Relaxed structures from a DFT study of the Σ3 (55-1)/(117)[1-10] asymmetric tilt grain boundary in diamond-cubic Ge

They can include metastable forms and reference structures, such as a clean host or a free molecule. Learned potentials proposed many of the starting structures, and made any amorphous part.

One form of the boundary (Ge156), relaxed in r2SCAN:
156
Lattice="8.028 0 -0.003 -2.007 14.3329 0.0068 2.0068 -5.1594 31.1895" pbc="T T T"
Ge 3.012 0.705 0.187
Ge 7.022 0.697 0.169
Ge 1 5.003 0.816
Ge 5.019 4.989 0.81
Ge 3.011 6.39 0.956
Ge 7.022 6.392 0.963
Ge 1.003 10.472 1.375
Ge 5.019 10.455 1.362
Ge -1.013 11.843 1.49
Ge 3.02 11.839 1.478
Ge 3.007 1.869 2.379
Ge 7.024 1.853 2.359
Ge 0.99 3.286 2.585
Ge 5.026 3.28 2.589
Ge 3.011 7.556 3.119
Ge 7.022 7.564 3.135
Ge 1.005 8.947 3.308
Ge 5.015 8.949 3.31
Ge -0.994 12.948 3.645
Ge 2.999 12.963 3.621
Ge 3.007 0.214 4.183
Ge 7.022 0.207 4.174
Ge 0.979 4.515 4.759
Ge 5.037 4.518 4.758
Ge 3.008 5.883 4.903
Ge 7.023 5.962 4.99
Ge 1.012 10.09 5.507
Ge 5.006 10.087 5.509
Ge -1.009 11.472 5.614
Ge 3.013 11.493 5.591
Ge 1.004 0.777 5.767
Ge 5.013 0.789 5.755
Ge 0.984 2.997 6.697
Ge 5.034 3.001 6.694
Ge 3.009 7 7.091
Ge 7.019 7.105 7.237
Ge 5.02 -1.076 7.33
Ge 0.991 -1.089 7.351
Ge 1.056 8.477 7.365
Ge 4.96 8.481 7.366
Ge 3.012 3.141 8.05
Ge 7.022 3.189 8.087
Ge 3.016 -0.898 8.725
Ge 7.009 -0.892 8.74
Ge 3.01 5.385 8.985
Ge 7.016 5.419 9.056
Ge 1.717 9.47 9.558
Ge 4.299 9.473 9.561
Ge 3.009 1.357 9.742
Ge 7.017 1.372 9.75
Ge 1.02 5.637 10.389
Ge 4.99 5.634 10.408
Ge 1.057 11.696 10.46
Ge 4.954 11.698 10.471
Ge 1.004 1.644 11.128
Ge 5.008 1.652 11.141
Ge 1.072 7.878 11.347
Ge 4.939 7.881 11.352
Ge -1.007 11.942 11.823
Ge 3.003 12.063 11.93
Ge 1.008 3.902 12.12
Ge 5.002 3.899 12.15
Ge 7.021 8.166 12.649
Ge 1.001 -0.111 12.848
Ge 3.003 8.095 12.827
Ge 5.01 -0.033 12.929
Ge 2.988 4.18 13.54
Ge 7.035 4.177 13.509
Ge 3.002 10.37 13.728
Ge 7.021 10.365 13.704
Ge 2.981 0.21 14.291
Ge 7.044 0.217 14.282
Ge 7.023 6.449 14.448
Ge 3.002 6.415 14.584
Ge 0.99 10.64 15.105
Ge 5.018 10.645 15.096
Ge 2.969 2.463 15.292
Ge 7.054 2.472 15.28
Ge 0.962 6.714 15.912
Ge 5.048 6.723 15.9
Ge 2.998 -1.459 16.096
Ge 7.026 -1.453 16.088
Ge 5.015 2.772 16.609
Ge 0.993 2.738 16.744
Ge 0.972 8.97 16.91
Ge 5.036 8.976 16.902
Ge 0.995 -1.178 17.488
Ge 5.015 -1.184 17.464
Ge 0.982 5.01 17.684
Ge 5.028 5.007 17.652
Ge 3.006 9.219 18.263
Ge 7.015 9.298 18.345
Ge 5.013 1.092 18.365
Ge 0.995 1.02 18.544
Ge 3.014 5.287 19.042
Ge 7.009 5.284 19.073
Ge 5.014 -2.876 19.262
Ge 9.023 -2.755 19.369
Ge 3.078 1.305 19.84
Ge 6.944 1.308 19.845
Ge 3.008 7.534 20.051
Ge 7.013 7.543 20.065
Ge 3.062 -2.511 20.721
Ge 6.96 -2.51 20.732
Ge 6.996 3.549 20.804
Ge 3.027 3.553 20.785
Ge 0.999 7.814 21.442
Ge 5.007 7.83 21.451
Ge 3.717 -0.286 21.631
Ge 6.299 -0.284 21.634
Ge 1 3.767 22.136
Ge 5.007 3.801 22.207
Ge 1.007 10.079 22.452
Ge 5.001 10.085 22.467
Ge 0.994 5.998 23.105
Ge 5.005 6.045 23.143
Ge 3.056 0.706 23.827
Ge 6.961 0.709 23.828
Ge 7.025 10.276 23.842
Ge 2.996 10.262 23.862
Ge 0.998 2.082 23.956
Ge 5.007 2.186 24.102
Ge 2.983 6.186 24.498
Ge 7.032 6.19 24.496
Ge 3.003 8.398 25.438
Ge 7.012 8.409 25.425
Ge 5.003 -2.306 25.601
Ge 9.025 -2.286 25.578
Ge 3.01 -0.901 25.683
Ge 7.004 -0.904 25.686
Ge 0.993 3.225 26.203
Ge 5.009 3.304 26.29
Ge 2.979 4.668 26.434
Ge 7.037 4.672 26.433
Ge 0.994 8.979 27.018
Ge 5.009 8.972 27.01
Ge 9.01 -3.762 27.547
Ge 5.018 -3.776 27.571
Ge 3.001 0.238 27.883
Ge 7.012 0.24 27.884
Ge 0.994 1.623 28.057
Ge 5.005 1.631 28.073
Ge 2.99 5.906 28.604
Ge 7.026 5.901 28.607
Ge 0.993 7.333 28.834
Ge 5.009 7.317 28.813
Ge 4.996 -2.653 29.715
Ge 9.03 -2.656 29.703
Ge 2.998 -1.269 29.831
Ge 7.013 -1.286 29.817
Ge 0.994 2.794 30.229
Ge 5.005 2.797 30.237
Ge 2.998 4.198 30.383
Ge 7.016 4.184 30.377
Ge 0.994 8.49 31.023
Ge 5.004 8.481 31.005

One form of the boundary (Ge158), relaxed in r2SCAN:
158
Lattice="8.028 0 -0.0017 -2.007 14.3329 0.0024 -0.0045 5.0938 31.9037" pbc="T T T"
Ge 5.035 0.681 0.126
Ge 0.986 0.735 0.166
Ge 3.057 4.936 0.779
Ge 6.978 5 0.758
Ge 1.023 6.332 0.904
Ge 4.997 6.424 0.995
Ge -0.93 10.448 1.439
Ge 2.937 10.499 1.423
Ge 5.032 11.75 1.439
Ge 0.989 12.013 1.685
Ge 5.061 1.816 2.308
Ge 0.958 1.848 2.355
Ge 7.003 3.305 2.539
Ge 3.03 3.208 2.553
Ge 1.036 7.44 3.12
Ge 4.984 7.528 3.2
Ge 2.97 8.942 3.344
Ge -0.966 8.88 3.367
Ge 5.027 12.829 3.548
Ge 0.996 13.192 3.888
Ge 3.217 14.422 4.038
Ge -1.214 14.44 4.066
Ge 6.998 4.451 4.745
Ge 3.033 4.199 4.814
Ge 1.055 5.724 4.903
Ge 4.963 5.821 4.998
Ge -0.954 10.099 5.543
Ge 2.962 10.117 5.542
Ge 5.021 11.434 5.59
Ge 1.001 11.626 5.732
Ge 5.001 15.036 5.745
Ge 3.01 2.282 6.59
Ge 7.011 2.907 6.665
Ge 1.019 6.913 7.054
Ge 5.005 7.032 7.196
Ge -0.938 8.402 7.329
Ge 2.946 8.426 7.335
Ge 5.012 13.194 7.336
Ge 1.001 13.639 7.262
Ge 1.059 2.977 7.961
Ge 4.946 3.007 7.973
Ge -0.99 13.439 8.694
Ge 2.988 13.447 8.698
Ge 1.043 5.245 8.9
Ge 4.976 5.275 8.949
Ge -0.292 9.388 9.527
Ge 2.289 9.402 9.528
Ge -1.055 15.649 9.762
Ge 3.052 15.662 9.763
Ge 2.99 5.546 10.348
Ge 7.04 5.491 10.283
Ge -0.929 11.642 10.394
Ge 2.924 11.65 10.397
Ge 0.997 15.918 11.089
Ge 5.014 15.924 11.177
Ge 7.089 7.748 11.271
Ge 2.939 7.794 11.3
Ge 5.012 11.886 11.75
Ge 0.998 11.998 11.884
Ge 3.001 3.826 12.096
Ge 7.025 3.847 12.113
Ge 5.022 8.078 12.597
Ge 0.991 7.989 12.761
Ge 5.01 14.139 12.851
Ge 0.999 14.24 12.877
Ge 1.004 4.104 13.494
Ge 5.007 4.117 13.479
Ge 5.019 10.292 13.64
Ge 0.992 10.274 13.659
Ge -1.011 14.466 14.256
Ge 3.006 14.483 14.262
Ge 5.008 6.383 14.416
Ge 1.004 6.325 14.531
Ge 3.002 10.553 15.042
Ge -1.006 10.563 15.053
Ge -1.02 16.723 15.248
Ge 3.016 16.751 15.26
Ge 3.028 6.638 15.861
Ge 6.997 6.632 15.85
Ge 2.981 12.793 16.042
Ge -0.988 12.799 16.053
Ge 2.994 2.68 16.643
Ge 7.03 2.708 16.655
Ge 3.008 8.878 16.861
Ge 7.016 8.869 16.85
Ge 5.006 13.106 17.372
Ge 1.002 13.048 17.487
Ge 3.004 4.948 17.641
Ge 7.021 4.965 17.647
Ge 5.018 9.157 18.244
Ge 0.991 9.14 18.263
Ge 1.003 15.314 18.424
Ge 5.006 15.327 18.409
Ge 5.011 5.191 19.026
Ge 1 5.292 19.052
Ge 5.019 11.442 19.142
Ge 0.988 11.353 19.306
Ge -1.015 15.584 19.79
Ge 3.009 15.605 19.807
Ge 5.012 7.433 20.019
Ge 0.998 7.545 20.153
Ge 3.071 11.637 20.603
Ge -1.08 11.683 20.631
Ge 0.996 3.507 20.726
Ge 5.013 3.514 20.814
Ge 3.085 7.781 21.506
Ge 6.939 7.789 21.509
Ge -1.03 13.94 21.62
Ge 3.019 13.885 21.555
Ge 2.957 3.769 22.14
Ge 7.065 3.782 22.141
Ge 3.721 10.029 22.375
Ge 6.302 10.043 22.376
Ge 1.034 14.156 22.953
Ge 4.967 14.186 23.003
Ge 3.022 5.985 23.205
Ge 6.999 5.992 23.209
Ge 1.064 16.424 23.93
Ge 4.951 16.454 23.942
Ge 5.009 5.792 24.641
Ge 0.998 6.237 24.567
Ge 3.063 11.005 24.568
Ge 6.948 11.029 24.574
Ge 1.005 12.399 24.707
Ge 4.991 12.518 24.849
Ge -1.001 16.524 25.238
Ge 3 17.149 25.313
Ge 1.009 4.395 26.158
Ge 5.009 7.806 26.171
Ge 0.989 7.997 26.313
Ge 3.048 9.314 26.361
Ge 6.964 9.332 26.36
Ge 1.047 13.61 26.905
Ge 4.955 13.707 27
Ge 2.977 15.232 27.089
Ge -0.988 14.98 27.158
Ge 7.224 4.991 27.837
Ge 2.793 5.009 27.865
Ge 5.014 6.239 28.015
Ge 0.983 6.602 28.355
Ge 6.976 10.551 28.536
Ge 3.04 10.489 28.559
Ge 1.026 11.904 28.703
Ge 4.974 11.991 28.783
Ge 2.98 16.223 29.35
Ge -0.993 16.126 29.364
Ge 5.051 17.583 29.548
Ge 0.948 17.615 29.595
Ge 5.021 7.418 30.218
Ge 0.977 7.681 30.464
Ge 3.072 8.932 30.48
Ge 6.94 8.983 30.464
Ge 1.013 13.007 30.908
Ge 4.987 13.099 30.999
Ge -0.969 14.431 31.145
Ge 2.953 14.495 31.124
Ge 5.024 18.696 31.737
Ge 0.974 18.75 31.777

One form of the boundary (Ge162), relaxed in r2SCAN:
162
Lattice="8.028 0 -0.0013 -2.007 14.3329 0.0007 2.0177 -3.6694 32.3871" pbc="T T T"
Ge 3.013 0.705 0.065
Ge 7.022 0.701 0.102
Ge 5.013 4.934 0.537
Ge 1.01 4.873 0.672
Ge 7.049 6.289 0.849
Ge 2.987 6.296 0.851
Ge 5.017 10.598 1.479
Ge 1.003 10.516 1.74
Ge -0.991 11.972 1.731
Ge 2.996 11.969 1.758
Ge 3.003 1.827 2.241
Ge 7.035 1.879 2.245
Ge 5.006 3.231 2.335
Ge 1.018 3.247 2.485
Ge 2.963 7.428 3.033
Ge 7.072 7.417 3.035
Ge 5.021 8.736 3.05
Ge 1 8.807 3.67
Ge -1.041 13.154 3.876
Ge 3.047 13.168 3.903
Ge 3 0.191 4.073
Ge 7.033 0.258 4.066
Ge 5.009 4.332 4.527
Ge 1.011 4.418 4.638
Ge 3.062 5.747 4.794
Ge 6.974 5.73 4.792
Ge 5.019 9.828 5.166
Ge -1.205 11.527 5.702
Ge 3.214 11.529 5.711
Ge 2.983 1.376 6.225
Ge 7.047 1.409 6.251
Ge 5.006 2.732 6.361
Ge 1.01 2.826 6.479
Ge 1 8.311 6.675
Ge 3.022 6.933 6.932
Ge 7.013 6.92 6.93
Ge 1.002 11.702 6.909
Ge 5.021 8.326 7.074
Ge 5.022 12.091 7.268
Ge 3.005 -0.367 7.944
Ge 7.028 -0.077 8.197
Ge 5.004 3.889 8.517
Ge 1.003 9.967 8.588
Ge 1.009 3.948 8.703
Ge 5.017 10.129 8.746
Ge 6.99 5.335 8.819
Ge 3.036 5.352 8.821
Ge 1.076 -0.029 9.445
Ge 4.944 -0.044 9.43
Ge 2.98 10.226 10.073
Ge 7.055 10.237 10.064
Ge 4.97 2.207 10.375
Ge 1.048 2.201 10.457
Ge 3.725 6.304 11.007
Ge 6.31 6.298 11
Ge -0.977 12.494 11.113
Ge 2.983 12.486 11.11
Ge 7 2.406 11.753
Ge 3.035 2.468 11.836
Ge 6.983 8.539 11.84
Ge 3.058 8.534 11.868
Ge 1.006 12.779 12.522
Ge 5.015 12.758 12.483
Ge 6.957 4.653 12.741
Ge 3.083 4.703 12.788
Ge 0.991 8.774 13.23
Ge 5.036 8.895 13.304
Ge 3.022 0.692 13.53
Ge 7.014 0.676 13.495
Ge 0.991 4.969 14.066
Ge 5.036 4.892 14.238
Ge 1.004 11.054 14.266
Ge 5.023 11.117 14.312
Ge 0.996 0.96 14.885
Ge 5.027 0.96 14.916
Ge 0.976 7.183 15.098
Ge 5.052 7.191 15.101
Ge 3.005 11.376 15.683
Ge 7.035 11.371 15.692
Ge 1.004 3.22 15.84
Ge 5.022 3.181 15.967
Ge 3.012 7.484 16.421
Ge 7.029 7.444 16.548
Ge 0.998 -0.706 16.696
Ge 5.028 -0.712 16.705
Ge 2.982 3.473 17.287
Ge 7.058 3.482 17.289
Ge 3.006 9.704 17.472
Ge 7.038 9.704 17.502
Ge 3.011 -0.452 18.075
Ge 7.03 -0.39 18.122
Ge 2.998 5.772 18.149
Ge 7.042 5.696 18.321
Ge 1.019 9.988 18.893
Ge 5.011 9.972 18.857
Ge 2.998 1.769 19.083
Ge 7.042 1.89 19.157
Ge 1.077 6.012 19.647
Ge 4.951 5.961 19.599
Ge 3.018 -2.094 19.904
Ge 7.028 -2.114 19.865
Ge 1.051 2.126 20.548
Ge 4.976 2.13 20.52
Ge 4.999 8.196 20.551
Ge 1.034 8.258 20.635
Ge 5.05 -1.821 21.278
Ge 9.01 -1.83 21.274
Ge 1.724 4.366 21.388
Ge 4.309 4.361 21.381
Ge 6.985 8.463 21.931
Ge 3.064 8.457 22.012
Ge 0.978 0.427 22.323
Ge 5.054 0.439 22.314
Ge 6.957 10.693 22.942
Ge 3.089 10.708 22.957
Ge 3.016 0.535 23.642
Ge 1.043 5.329 23.568
Ge 4.997 5.312 23.567
Ge 7.024 6.717 23.685
Ge 7.031 0.698 23.799
Ge 3.029 6.775 23.87
Ge 1.005 10.741 24.19
Ge 5.029 11.031 24.443
Ge 3.011 -1.427 25.12
Ge 3.012 2.338 25.313
Ge 7.031 -1.038 25.478
Ge 1.02 3.745 25.458
Ge 5.012 3.731 25.456
Ge 7.033 2.353 25.712
Ge 7.023 7.839 25.908
Ge 3.027 7.933 26.026
Ge 0.986 9.255 26.136
Ge 5.05 9.288 26.162
Ge 4.819 -0.864 26.677
Ge 9.239 -0.863 26.686
Ge 3.014 0.836 27.222
Ge 1.06 4.934 27.596
Ge 4.971 4.917 27.593
Ge 7.022 6.246 27.749
Ge 3.024 6.333 27.86
Ge 1.001 10.406 28.322
Ge 5.033 10.473 28.315
Ge 4.986 -2.504 28.485
Ge 9.074 -2.49 28.512
Ge 7.033 1.857 28.717
Ge 3.013 1.928 29.338
Ge 0.962 3.247 29.352
Ge 5.07 3.237 29.354
Ge 7.016 7.417 29.902
Ge 3.027 7.434 30.052
Ge 0.998 8.785 30.142
Ge 5.031 8.837 30.147
Ge 5.037 -1.305 30.629
Ge 7.031 0.148 30.648
Ge 9.025 -1.307 30.657
Ge 3.017 0.067 30.909
Ge 0.984 4.375 31.539
Ge 5.047 4.368 31.537
Ge 7.023 5.791 31.716
Ge 3.021 5.73 31.85
Ge 1.012 9.964 32.286
Ge 5.02 9.959 32.322
